Relaxed point defects in Lu6Ge4O17 (P2/c)

Each is one defect in a periodic cell, named by the atoms that it adds and removes. Nearby atoms may have rearranged, and its site needn't be the most stable one. Unless it was free, the lattice is the bulk crystal's, which may come from another functional.

O in place of one Lu atom (Ge16Lu23O69, charge -3), loosely relaxed in r2SCAN:
108
Lattice="7.0098 0 9.7957 3.8803 6.8668 -9.787 -3.8803 6.8668 9.787" pbc="T T T"
O 4.249 7.689 -7.349
Lu 2.984 7.97 -5.628
O 2.691 5.787 -5.413
O 4.295 7.629 -3.839
O 4.908 4.909 -3.334
Ge 4.06 6.318 -2.68
O 2.353 5.886 -2.48
O 3.315 9.066 -1.402
O 4.86 6.74 -1.165
Ge 1.707 2.402 -1.092
O 8.466 7.595 -1.063
Ge 1.623 9.349 -1.025
Lu 1.069 5.687 -0.735
Lu 1.172 12.67 -0.709
O 0.739 7.91 -0.55
O 0.777 1.069 -0.416
Lu 6.187 5.273 -0.122
O 1.779 3.747 0.043
O 1.544 10.673 0.133
Lu 4.768 8.636 0.214
O 2.266 6.101 1.049
O 6.176 7.247 1.074
O 4.816 10.702 1.097
O 4.853 4.633 1.329
O 7.682 4.922 1.498
O 3.011 8.764 1.633
Lu 2.935 4.109 1.892
Lu 2.836 10.947 1.928
Ge 2.08 7.376 2.235
Ge 2.106 0.489 2.339
O 2.98 2.012 2.348
O -0.784 3.577 2.413
O 0.38 7.831 2.423
O 8.513 7.923 2.508
O -0.965 10.415 2.455
Ge 6.813 7.472 2.702
Lu 6.124 4.085 2.952
Lu 6.062 11.1 2.986
O 5.875 8.837 3.34
O 1.479 4.725 3.481
O 1.41 11.359 3.582
O 6.543 6.133 3.823
O 2.9 7.031 3.763
O 4.065 10.792 3.822
O 4.172 3.987 3.874
Ge -0.188 4.402 3.909
Ge -0.301 11.216 3.911
O 2.781 13.681 3.886
Lu -0.958 7.973 4.13
O -1.202 5.783 4.301
Lu 4.015 1.746 4.498
Lu 4.122 8.609 4.697
O 7.434 3.796 4.768
O 7.357 10.661 4.763
O -0.456 3.039 4.987
Lu 2.899 5.121 5.123
O -0.55 9.914 5.061
Lu 2.867 11.925 5.22
O 8.125 7.931 5.421
Lu 7.836 5.755 5.614
O 0.476 7.588 5.795
Ge 7.219 2.473 5.907
Ge 7.207 9.346 5.912
O 2.866 2.877 5.972
O 4.116 6.718 6.019
O 4.129 13.569 5.994
O 2.858 9.686 6.063
O 5.511 2.211 6.192
O 0.966 4.889 6.181
O 5.531 9.081 6.358
Lu 0.867 2.77 6.756
Lu 0.774 9.558 6.775
Ge 0.235 6.31 7.003
O -1.448 5.838 7.307
O 7.963 10.148 7.323
O 7.813 3.262 7.405
O 6.555 5.907 7.361
O 6.635 12.825 7.402
Ge 4.917 13.205 7.524
Ge 4.852 6.324 7.575
Lu 4.141 2.731 7.848
Lu 4.006 9.625 8.013
O 3.939 4.898 8.103
O -0.666 8.72 8.089
O 3.989 11.801 8.074
O 1.207 6.494 8.419
O 2.11 2.92 8.627
O 1.854 10.201 8.584
O 4.55 7.582 8.766
O 5.558 3.014 9.594
Lu 2.204 5.078 9.602
O 5.541 9.925 9.652
O 2.705 9.813 9.754
O 6.204 5.754 10.267
O 6.309 12.64 10.271
Lu 5.905 1.054 10.519
Lu 5.889 7.939 10.505
Ge 5.402 4.282 10.806
Ge 5.39 11.244 10.804
O -1.467 6.117 10.906
O 3.705 4.397 11.167
O 1.965 6.393 11.301
O 4.528 7.787 12.199
Ge 2.823 7.329 12.491
O 1.999 8.776 13.058
O 2.692 6.135 13.81
O 4.284 7.925 15.261
Lu 4.03 5.706 15.453

O in place of one Lu atom (Ge16Lu23O69, charge -5), loosely relaxed in r2SCAN:
108
Lattice="7.0098 0 9.7957 3.8803 6.8668 -9.787 -3.8803 6.8668 9.787" pbc="T T T"
O 6.579 6.865 -5.892
Lu 2.946 7.889 -5.638
O 2.685 5.722 -5.4
O 4.243 7.619 -3.84
O 4.896 4.944 -3.31
Ge 3.977 6.32 -2.688
O 2.276 5.897 -2.47
O 3.252 9.09 -1.392
Ge 1.562 2.577 -1.225
O 4.762 6.762 -1.17
O 8.469 7.663 -1.081
Ge 1.549 9.409 -1.037
Lu 0.97 5.868 -0.708
O 0.731 1.179 -0.507
O 0.632 8.03 -0.465
Lu 6.088 5.228 -0.299
O 1.584 3.871 -0.003
O 1.523 10.773 0.077
Lu 4.734 8.659 0.224
O 2.286 6.156 1.04
O 6.093 7.216 1.044
O 4.768 10.737 1.062
O 4.882 4.424 1.184
O 7.611 4.927 1.272
O 2.999 8.818 1.667
Lu 2.948 4.1 1.798
Lu 2.81 11.001 1.892
Ge 2.048 7.425 2.227
Ge 2.084 0.539 2.329
O 3.032 2.012 2.296
O -0.826 3.646 2.348
O 0.354 0.92 2.411
O 0.374 7.905 2.456
O 8.489 7.878 2.468
Lu 6.274 3.78 2.725
Ge 6.778 7.4 2.659
Lu 6.069 11.205 2.959
O 5.865 8.789 3.313
O 1.507 4.673 3.456
O 1.383 11.4 3.533
O 6.59 6.004 3.719
O 2.871 7.027 3.746
O 4.216 3.945 3.785
O 4.058 10.849 3.771
Ge -0.165 4.337 3.853
Ge -0.32 11.149 3.871
Lu -0.831 7.842 4.271
Lu 3.993 1.75 4.518
O 7.511 3.732 4.61
O -1.017 5.67 4.579
Lu 4.097 8.637 4.625
O 7.424 10.602 4.673
O -0.353 2.959 4.916
O -0.438 9.855 5.031
Lu 2.948 5.083 5.062
Lu 2.837 11.944 5.19
O 8.094 7.847 5.387
Lu 7.779 5.62 5.592
Ge 7.118 2.368 5.663
Ge 7.204 9.298 5.824
O 2.863 2.891 5.972
O 4.095 6.73 5.988
O 0.582 7.589 5.955
O 2.886 9.765 5.981
O 4.105 13.599 5.967
O 5.462 2.244 6.256
O 1.115 4.874 6.35
O 5.52 9.09 6.262
Lu 0.865 2.752 6.767
Lu 0.859 9.612 6.925
Ge 0.258 6.264 7.074
O 7.749 3.306 7.163
O 7.948 10.119 7.238
O -1.443 5.819 7.326
O 6.509 5.978 7.344
O 6.629 12.848 7.377
Ge 4.921 13.28 7.494
Ge 4.809 6.395 7.572
Lu 4.129 2.802 7.865
Lu 4.037 9.692 7.927
O 3.991 11.876 8.026
O 3.899 4.971 8.127
O -0.709 8.998 8.172
O 2.085 2.904 8.626
O 1.025 6.527 8.599
O 2.105 10.113 8.593
O 4.48 7.666 8.741
Lu -2.711 5.928 9.053
O 5.604 3.113 9.533
O 5.54 10.023 9.547
Lu 2.162 5.118 9.63
O 6.087 5.883 10.237
O 6.306 12.739 10.267
Lu 5.897 1.161 10.495
Ge 5.354 4.374 10.746
Lu 5.587 8.09 10.679
Ge 5.37 11.322 10.709
O -1.495 6.178 10.893
O 3.658 4.242 11.091
O 2.062 6.349 11.396
O 3.434 8.923 11.368
O 6.003 10.465 12.158
O 4.813 7.186 12.487
Ge 3.005 7.459 12.452
O 2.149 8.636 13.586
O 2.745 6.122 13.808
O 4.356 7.876 15.334
Lu 4.023 5.662 15.418

O in place of one Lu atom (Ge16Lu23O69, charge +2, atomic moments summing to 0.9 μB), loosely relaxed in r2SCAN:
108
Lattice="7.0098 0 9.7957 3.8803 6.8668 -9.787 -3.8803 6.8668 9.787" pbc="T T T"
Lu 3.105 7.942 -5.507
O 2.75 5.729 -5.391
O 4.473 7.513 -3.828
O 5.065 4.908 -3.103
Ge 4.111 6.319 -2.58
O 1.098 10.17 -2.602
O 2.398 5.893 -2.454
O 4.542 9.452 -2.235
O 5.719 9.408 -1.505
O 3.502 8.945 -1.298
O 8.465 7.73 -1.079
Ge 1.68 9.431 -1.127
Ge 1.661 2.536 -0.995
O 4.743 6.655 -0.962
Lu 1.1 5.79 -0.722
Lu 1.032 12.695 -0.716
O 0.882 7.991 -0.571
O 0.776 1.116 -0.481
Lu 6.031 5.054 -0.198
O 1.667 10.721 0.023
O 1.469 3.822 0.19
Lu 4.879 8.458 0.497
O 4.916 10.745 0.925
O 2.372 6.093 1.108
O 6.238 6.905 1.115
O 4.76 4.031 1.327
O 7.516 4.492 1.4
O 3.059 8.772 1.612
O 3.08 1.92 1.839
Lu 2.883 10.969 1.869
Lu 2.673 4.087 1.978
Ge 2.097 7.412 2.235
Ge 2.095 0.498 2.26
O 0.416 7.877 2.406
O -0.914 10.44 2.391
O 0.428 1.005 2.46
O 8.555 7.882 2.553
Ge 6.892 7.352 2.703
Lu 6.131 10.959 2.899
Lu 6.159 4.096 3.036
O 5.789 8.735 2.994
O 1.455 11.416 3.539
O 1.338 4.71 3.618
O 4.129 10.813 3.736
Ge -0.375 4.3 3.848
O 2.842 7.095 3.805
O 6.541 6.089 3.88
Ge -0.252 11.172 3.875
O 3.98 3.834 4.172
Lu -0.84 7.904 4.184
O -1.238 5.765 4.321
Lu 4.268 1.459 4.547
Lu 4.174 8.641 4.649
O 7.456 3.739 4.746
O 7.362 10.619 4.656
O -0.619 3.043 4.996
O -0.385 9.868 5.055
Lu 2.859 11.93 5.16
Lu 2.539 5.44 5.317
O 3.287 3.301 5.428
O 8.166 7.854 5.402
Lu 7.917 5.692 5.656
Ge 7.32 9.314 5.831
Ge 7.335 2.434 5.912
O 4.099 6.774 6.042
O 0.549 7.509 5.971
O 2.945 9.777 6.019
O 4.094 13.566 6.046
O 5.624 2.132 6.219
O 5.628 9.086 6.256
Lu 0.921 9.595 6.831
O 1.339 5.086 7.081
O 7.968 3.284 7.342
O -1.566 5.912 7.313
Ge 0.128 6.361 7.268
O 6.57 5.873 7.371
O 6.539 12.761 7.381
Ge 4.883 6.349 7.573
Ge 4.851 13.226 7.622
Lu 4.281 2.803 7.747
Lu 4.182 9.659 7.902
O 3.921 4.932 8.122
O 3.911 11.845 8.212
O -0.504 9.24 8.493
O 4.603 7.647 8.739
O 2.162 9.771 8.769
O 0.685 6.883 8.865
Lu 2.116 5.312 9.432
O 5.452 3.123 9.53
O 5.592 10.005 9.583
O 6.226 5.883 10.236
Lu 0.909 8.674 10.156
O 6.165 12.748 10.319
Lu 5.962 8.051 10.506
Lu 5.924 1.217 10.572
Ge 5.326 4.454 10.694
Ge 5.351 11.268 10.792
O -1.525 6.098 10.863
O 2.21 7.028 10.862
O 3.623 4.686 11.042
O 6.098 3.624 12.068
O 4.668 7.853 12.247
Ge 2.992 7.367 12.409
O 1.988 8.768 12.913
O 2.605 6.123 13.602
O -0.998 6.878 13.558
O 4.308 7.867 15.2
Lu 3.97 5.679 15.409

O in place of one Lu atom (Ge16Lu23O69, charge -2, atomic moments summing to 0.9 μB), loosely relaxed in r2SCAN:
108
Lattice="7.0098 0 9.7957 3.8803 6.8668 -9.787 -3.8803 6.8668 9.787" pbc="T T T"
O 4.281 7.689 -7.358
Lu 3.024 7.951 -5.636
O 2.698 5.771 -5.416
O 4.311 7.619 -3.85
O 4.894 4.905 -3.362
Ge 4.066 6.318 -2.685
O 2.361 5.898 -2.464
O 3.308 9.082 -1.402
O 4.866 6.784 -1.179
Ge 1.728 2.419 -1.082
O 8.427 7.568 -1.015
Ge 1.618 9.348 -1.024
Lu 1.074 5.679 -0.726
Lu 1.161 12.665 -0.702
O 0.784 1.067 -0.458
O 0.737 7.909 -0.539
Lu 6.197 5.447 -0.072
O 1.767 3.748 0.073
O 1.516 10.666 0.14
Lu 4.75 8.674 0.223
O 2.304 6.107 1.046
O 6.151 7.292 1.129
O 4.803 10.72 1.111
O 4.915 4.572 1.307
O 7.641 4.793 1.454
O 3.014 8.776 1.662
Lu 2.96 4.115 1.9
Lu 2.818 10.955 1.932
Ge 2.088 7.373 2.236
Ge 2.138 0.495 2.322
O 2.999 2.02 2.324
O -0.785 3.541 2.364
O 0.384 7.812 2.429
O -0.941 10.408 2.445
O 8.533 7.903 2.503
Ge 6.83 7.507 2.748
Lu 6.13 4.102 3.004
Lu 6.059 11.125 2.988
O 5.892 8.861 3.384
O 1.467 4.732 3.487
O 1.415 11.353 3.594
Ge -0.209 4.374 3.85
O 6.569 6.141 3.835
O 2.9 7.033 3.77
O 4.057 10.787 3.843
O 4.163 4.003 3.879
Ge -0.296 11.202 3.911
O 2.828 13.676 3.86
Lu -0.957 7.923 4.136
O -1.213 5.746 4.296
Lu 4.034 1.746 4.507
Lu 4.107 8.625 4.673
O 7.425 10.673 4.723
O 7.445 3.791 4.783
O -0.417 3.035 4.968
O -0.548 9.879 5.037
Lu 2.878 5.141 5.135
Lu 2.856 11.95 5.219
O 8.165 7.919 5.407
Lu 7.855 5.744 5.631
O 0.473 7.545 5.803
Ge 7.234 2.47 5.925
Ge 7.279 9.354 5.859
O 2.88 2.867 5.972
O 4.119 6.74 6.028
O 4.087 13.577 6.047
O 5.527 2.196 6.207
O 2.888 9.696 6.156
O 1.022 4.881 6.296
O 5.589 9.093 6.28
Lu 0.762 9.531 6.709
Lu 0.878 2.763 6.757
Ge 0.24 6.3 7.051
O -1.459 5.846 7.319
O 7.948 10.141 7.321
O 7.851 3.274 7.403
O 6.558 5.901 7.366
O 6.584 12.754 7.417
Ge 4.854 6.31 7.575
Ge 4.877 13.18 7.568
Lu 4.134 2.719 7.851
Lu 4.249 9.604 7.893
O 3.93 4.899 8.111
O -0.618 8.782 8.118
O 3.919 11.769 8.117
O 1.158 6.542 8.495
O 2.108 2.924 8.636
O 1.484 10.462 8.645
O 4.587 7.601 8.753
O 2.398 9.643 9.228
O 5.57 3.017 9.557
Lu 2.19 5.082 9.598
O 5.5 9.911 9.67
O 6.2 5.753 10.274
O 6.285 12.651 10.281
Lu 5.941 1.085 10.522
Lu 5.901 7.927 10.53
Ge 5.387 4.275 10.773
Ge 5.401 11.241 10.817
O -1.462 6.116 10.891
O 3.695 4.368 11.157
O 1.991 6.38 11.327
O 4.531 7.773 12.215
Ge 2.826 7.326 12.524
O 2.007 8.791 13.047
O 2.655 6.151 13.855
O 4.291 7.915 15.277
Lu 4.021 5.706 15.474

O in place of one Lu atom (Ge16Lu23O69, charge -4, atomic moments summing to 0.9 μB), loosely relaxed in r2SCAN:
108
Lattice="7.0098 0 9.7957 3.8803 6.8668 -9.787 -3.8803 6.8668 9.787" pbc="T T T"
O 4.22 7.733 -7.371
O 6.6 6.844 -5.907
Lu 2.949 7.93 -5.644
O 2.692 5.754 -5.398
O 4.264 7.637 -3.851
O 4.93 4.952 -3.277
Ge 3.998 6.338 -2.695
O 2.298 5.903 -2.486
O 3.267 9.084 -1.4
O 4.765 6.757 -1.163
Ge 1.63 2.529 -1.13
O 8.475 7.649 -1.094
Ge 1.569 9.395 -1.034
Lu 1.014 5.82 -0.716
O 0.744 1.148 -0.47
O 0.667 7.995 -0.483
Lu 6.087 5.202 -0.305
O 1.632 3.845 0.05
O 1.536 10.75 0.089
Lu 4.732 8.633 0.222
O 2.299 6.156 1.045
O 6.103 7.188 1.041
O 4.799 10.697 1.074
O 4.886 4.399 1.195
O 7.598 4.859 1.272
O 2.99 8.816 1.665
Lu 2.944 4.119 1.845
Lu 2.83 11.004 1.895
Ge 2.042 7.424 2.23
Ge 2.075 0.524 2.327
O 2.963 2.035 2.333
O -0.803 3.586 2.361
O 0.356 7.888 2.45
O 8.484 7.884 2.468
Ge 6.779 7.412 2.652
Lu 6.207 3.904 2.819
Lu 6.064 11.163 2.963
O 5.861 8.796 3.294
O 1.485 4.696 3.47
O 1.393 11.391 3.538
O 6.588 6.022 3.727
O 4.199 4.004 3.805
O 2.85 7.042 3.758
O 4.063 10.841 3.781
Ge -0.184 4.358 3.861
Ge -0.311 11.182 3.881
Lu -0.837 7.921 4.278
O -1.113 5.735 4.405
Lu 3.973 1.752 4.502
Lu 4.097 8.638 4.624
O 7.48 3.734 4.679
O 7.405 10.627 4.692
O -0.419 3.006 4.952
Lu 2.918 5.113 5.085
O -0.45 9.905 5.067
Lu 2.853 11.947 5.198
O 8.097 7.874 5.385
Lu 7.8 5.675 5.589
Ge 7.192 2.437 5.835
Ge 7.211 9.32 5.844
O 0.557 7.605 5.944
O 2.857 2.907 5.967
O 4.115 6.735 5.973
O 2.886 9.753 5.992
O 4.116 13.615 5.958
O 5.491 2.246 6.208
O 1.046 4.89 6.286
O 5.528 9.086 6.259
Lu 0.857 2.772 6.763
Lu 0.88 9.619 6.938
Ge 0.244 6.281 7.073
O 7.781 3.321 7.304
O -1.459 5.838 7.297
O 6.531 5.95 7.347
O 7.945 10.13 7.263
O 6.63 12.844 7.37
Ge 4.828 6.37 7.547
Ge 4.919 13.264 7.485
Lu 4.13 2.78 7.836
Lu 4.066 9.672 7.916
O 3.979 11.859 7.995
O 3.901 4.95 8.082
O -0.677 8.924 8.182
O 2.096 2.898 8.625
O 1.052 6.483 8.58
O 2.136 10.059 8.628
O 4.524 7.637 8.725
Lu -2.717 5.89 9.053
O 5.563 3.083 9.547
Lu 2.178 5.072 9.612
O 5.575 10.001 9.55
O 6.152 5.845 10.277
O 6.292 12.709 10.255
Lu 5.892 1.125 10.497
Lu 5.697 8.041 10.596
Ge 5.373 11.293 10.722
Ge 5.391 4.341 10.767
O -1.491 6.172 10.884
O 3.697 4.379 11.132
O 3.545 8.797 11.234
O 1.941 6.325 11.369
O 5.982 10.464 12.196
Ge 2.859 7.398 12.433
O 4.702 7.443 12.463
O 1.995 8.688 13.309
O 2.728 6.137 13.787
O 4.336 7.909 15.335
Lu 4.018 5.689 15.409

O in place of one Ge atom (Ge15Lu24O69, charge +2), loosely relaxed in r2SCAN:
108
Lattice="7.0098 0 9.7957 3.8803 6.8668 -9.787 -3.8803 6.8668 9.787" pbc="T T T"
Lu 2.98 7.998 -5.655
O 2.682 5.84 -5.401
O 7.985 6.767 -3.791
O 4.239 7.663 -3.79
O 5.066 5.027 -2.983
Ge 4.002 6.399 -2.587
O 2.326 5.868 -2.447
O 1.006 10.287 -2.352
O 8.493 7.673 -1.093
O 4.607 10.092 -1.135
Ge 1.658 2.371 -1.048
O 4.622 6.913 -1.008
O 1.594 9.266 -0.765
Lu 1.039 12.44 -0.843
Lu 1.046 5.572 -0.731
O 0.795 0.922 -0.578
O 0.868 8.173 -0.472
Lu 5.987 5.128 -0.341
O 1.473 3.671 0.136
O 1.403 10.285 0.14
Lu 4.85 8.55 0.555
O 2.301 6.059 1.033
O 2.252 12.751 1.044
O 4.8 3.958 1.051
O 6.137 6.906 1.084
O 7.471 4.58 1.283
O 4.867 10.861 1.278
O 3.054 1.792 1.607
O 3.021 8.744 1.692
Lu 2.809 3.996 1.867
Lu 2.872 10.891 2.053
Ge 2.099 0.395 2.17
Ge 2.076 7.327 2.24
O 0.425 0.919 2.402
O 0.399 7.84 2.401
O 8.517 7.861 2.45
Ge 6.846 7.348 2.645
Lu 6.081 4.094 2.952
O 5.78 8.738 3.006
Lu 6.142 10.952 3.049
O 1.429 4.682 3.481
O 1.41 11.486 3.631
O 4.065 3.91 3.737
Ge -0.272 4.434 3.817
O 6.523 6.114 3.847
O 2.895 7.006 3.769
O 4.108 10.802 3.869
Ge -0.315 11.278 3.896
Lu -0.868 8.038 4.173
O -1.174 5.846 4.32
Lu 4.126 1.699 4.579
O 7.412 3.83 4.73
Lu 4.155 8.591 4.682
O 7.44 10.651 4.818
O -0.428 3.098 4.955
Lu 2.911 5.166 5.073
O -0.476 9.998 5.086
Lu 2.873 11.988 5.224
O 8.179 7.962 5.478
Lu 7.833 5.785 5.639
Ge 7.287 2.516 5.88
O 0.447 7.677 5.925
O 2.952 2.91 5.986
O 4.141 6.727 6.024
Ge 7.325 9.384 6.041
O 2.904 9.764 6.005
O 5.582 2.238 6.194
O 5.613 9.083 6.283
O 1.153 5.001 6.398
Lu 0.95 2.818 6.559
Lu 0.886 9.662 6.799
Ge 0.205 6.351 7.061
O -1.493 5.893 7.271
O 6.554 12.746 7.315
O 7.932 3.253 7.373
O 6.542 5.886 7.415
Ge 4.868 13.231 7.54
Ge 4.835 6.333 7.602
Lu 4.259 2.794 7.811
Lu 4.16 9.65 7.891
O 3.857 4.945 8.143
O 3.908 11.838 8.077
O -0.517 9.06 8.405
O 0.933 6.711 8.632
O 2.152 9.765 8.674
O 2.175 2.816 8.833
O 4.601 7.641 8.756
O 5.504 3.089 9.601
Lu 2.104 5.141 9.595
O 5.519 9.935 9.627
Lu 0.939 8.589 10.008
O 6.217 12.642 10.242
O 6.223 5.835 10.285
Lu 5.963 1.1 10.476
Lu 5.849 7.993 10.56
Ge 5.325 4.393 10.772
Ge 5.305 11.246 10.783
O 2.179 6.987 10.881
O 3.634 4.639 11.151
O 6.052 3.605 12.192
O 6.032 10.49 12.234
O 4.598 7.88 12.265
Ge 2.913 7.382 12.439
O 1.956 8.782 12.956
O -0.993 6.922 13.512
O 2.653 6.109 13.624
O 4.286 7.953 15.18
Lu 4.001 5.79 15.375

O in place of one Ge atom (Ge15Lu24O69, charge -2), loosely relaxed in r2SCAN:
108
Lattice="7.0098 0 9.7957 3.8803 6.8668 -9.787 -3.8803 6.8668 9.787" pbc="T T T"
O 5.553 6.987 -7.13
O 6.164 7.077 -5.826
Lu 3.02 8.013 -5.544
O 2.774 5.824 -5.368
O 4.22 7.695 -3.723
O 4.96 4.966 -3.215
Ge 4.035 6.351 -2.618
O 2.355 5.839 -2.438
O 3.346 9.205 -1.302
O 8.536 7.614 -1.155
O 4.802 6.773 -1.088
Ge 1.609 2.442 -1.04
Ge 1.634 9.369 -0.962
Lu 1.08 5.721 -0.695
Lu 1.157 12.584 -0.733
O 0.763 7.906 -0.56
O 0.763 1.013 -0.477
Lu 6.126 5.194 -0.261
O 1.579 3.752 0.133
Lu 4.828 8.642 0.263
O 1.364 10.611 0.252
O 6.273 7.212 1.036
O 2.325 6.13 1.059
O 4.931 10.741 1.134
O 4.879 4.532 1.252
O 7.593 4.734 1.337
O 3.089 8.82 1.68
Lu 2.867 11.069 1.838
Lu 2.95 4.067 1.906
O 3.456 2.031 2.134
Ge 2.117 7.427 2.22
O -0.89 3.595 2.425
O 0.417 7.885 2.398
O 8.575 7.925 2.532
O 0.473 1.006 2.555
Ge 6.875 7.448 2.673
Lu 6.136 4.124 2.956
Lu 6.122 10.963 3.009
O 5.881 8.784 3.299
O 1.486 4.671 3.514
O 1.469 11.302 3.578
O 6.634 6.12 3.801
O 2.852 7.061 3.789
O 4.112 10.891 3.8
O 4.182 4.06 3.868
Ge -0.205 4.409 3.865
Ge -0.242 11.235 3.954
Lu -0.862 8.045 4.156
Lu 3.949 1.811 4.343
O -1.107 5.843 4.325
O 7.481 3.831 4.749
Lu 4.1 8.65 4.653
O 7.452 10.647 4.765
O -0.43 3.123 5.041
Lu 2.91 5.167 5.132
O -0.463 9.96 5.141
Lu 2.839 11.934 5.212
O 8.145 7.941 5.485
Lu 7.885 5.755 5.633
Ge 7.221 2.469 5.821
O 4.119 13.637 5.813
O 2.871 2.898 5.942
O 0.454 7.68 5.939
O 4.159 6.772 5.991
Ge 7.247 9.373 5.955
O 2.849 9.74 6.022
O 5.522 2.243 6.141
O 5.541 9.147 6.284
O 1.121 4.949 6.413
Lu 0.895 2.813 6.797
Ge 0.23 6.336 7.048
Lu 0.874 9.64 6.959
O 7.91 3.205 7.326
O -1.462 5.88 7.273
O 6.609 12.806 7.29
O 6.575 5.889 7.369
O 7.949 10.175 7.394
Ge 4.905 13.262 7.371
Ge 4.884 6.359 7.548
Lu 4.175 2.75 7.788
Lu 4.066 9.668 7.936
O 3.924 11.861 7.859
O 3.937 4.937 8.05
O 1.139 6.647 8.527
O -0.586 8.87 8.505
O 2.165 2.928 8.647
O 4.579 7.623 8.736
O 2.119 9.981 8.718
Lu 2.242 5.049 9.536
O 5.485 3.032 9.62
O 5.46 9.943 9.661
O 6.214 5.788 10.274
O -1.015 5.957 10.349
Lu 0.16 7.711 10.291
O 6.313 12.653 10.352
Lu 5.943 1.065 10.517
Lu 5.922 7.97 10.491
Ge 5.374 4.339 10.79
Ge 5.4 11.24 10.845
O 2.029 6.855 11.03
O 3.685 4.623 11.151
O 4.619 7.804 12.201
O 6.003 10.449 12.325
Ge 2.918 7.392 12.471
O 2.131 8.807 13.158
O 2.732 6.076 13.633
O 4.297 7.93 15.167
Lu 4.053 5.747 15.379

O in place of one Ge atom (Ge15Lu24O69, charge -4), loosely relaxed in r2SCAN:
108
Lattice="7.0098 0 9.7957 3.8803 6.8668 -9.787 -3.8803 6.8668 9.787" pbc="T T T"
Lu 2.981 7.995 -5.656
O 2.599 5.826 -5.537
O 4.497 7.544 -4.106
O 7.919 6.792 -3.767
O 4.956 5.077 -3.21
O 2.359 5.861 -2.585
Ge 3.986 6.62 -2.613
O 0.981 3.189 -2.403
O 3.585 8.364 -1.877
Ge 1.673 2.403 -0.959
O 4.711 6.43 -0.974
O 8.394 7.633 -1.034
Lu 1.086 12.178 -0.818
Lu 1.135 5.782 -0.743
O 0.814 0.956 -0.5
O 0.904 7.726 -0.331
Lu 6.095 5.066 -0.237
O 2.403 10.472 -0.223
Lu 4.525 8.502 0.048
O 1.522 3.728 0.195
O 1.118 10.446 0.582
O 4.898 3.882 1.148
O 2.487 6.014 1.148
O 5.998 7.073 1.061
O 4.866 10.818 1.13
O 7.531 4.724 1.426
O 3.107 1.848 1.646
Lu 2.861 4.028 1.915
O 3.207 8.706 1.888
Lu 2.829 10.904 1.887
Ge 2.124 0.45 2.166
Ge 2.149 7.337 2.253
O 0.444 0.969 2.405
O -0.954 3.598 2.411
O 8.491 7.849 2.41
O 0.476 7.812 2.532
Ge 6.775 7.425 2.603
Lu 6.125 4.089 3.029
Lu 6.068 10.952 2.989
O 5.864 8.785 3.271
O 1.373 11.564 3.535
O 1.443 4.567 3.561
O 4.114 3.946 3.814
O 6.531 6.13 3.796
O 4.072 10.857 3.842
Ge -0.281 4.393 3.852
O 2.856 6.948 3.852
Ge -0.317 11.283 3.881
Lu -0.891 8.003 4.181
O -1.129 5.821 4.397
Lu 4.138 1.722 4.632
Lu 4.107 8.64 4.607
O 7.506 10.614 4.586
O 7.387 3.816 4.822
O -0.479 3.086 5.002
O -0.476 9.986 5.052
Lu 2.89 5.14 5.164
Lu 2.774 12.063 5.157
O 8.181 8.01 5.484
Lu 7.843 5.835 5.627
Ge 7.269 2.46 5.947
O 2.916 2.897 5.979
O 4.145 6.741 6.037
O 0.469 7.728 5.97
Ge 7.348 9.504 5.977
O 2.861 9.791 5.992
O 5.609 9.161 6.21
O 5.555 2.222 6.281
O 1.125 4.993 6.54
Lu 0.864 2.747 6.676
Lu 0.86 9.789 6.82
Ge 0.212 6.417 7.12
O 7.886 10.676 7.162
O -1.479 6.037 7.337
O 6.552 5.801 7.361
Ge 4.841 13.253 7.547
Ge 4.89 6.335 7.597
Lu 4.177 9.627 7.837
Lu 4.08 2.761 7.9
O 3.893 4.948 8.116
O 3.919 11.823 8.064
O -0.49 9.092 8.465
O 2.037 2.916 8.652
O 1.018 6.747 8.665
O 4.672 7.659 8.722
O 2.168 9.779 8.684
O 5.466 3.041 9.62
Lu 2.149 5.079 9.561
O 5.365 9.962 9.639
Lu 0.978 8.58 10.04
O 6.22 5.79 10.288
O 6.224 12.635 10.255
Lu 6.198 8.075 10.45
Lu 5.971 1.061 10.458
Ge 5.338 4.376 10.766
O -1.503 6.029 10.798
Ge 5.328 11.247 10.818
O 2.196 6.983 10.937
O 3.635 4.608 11.126
O 4.683 7.826 12.246
O 6.009 10.434 12.252
Ge 3.001 7.365 12.474
O 2.032 8.765 13.037
O -0.944 6.983 13.496
O 2.681 6.085 13.644
O 4.253 7.91 15.179
Lu 4.016 5.632 15.471
O 2.659 6.071 17.126
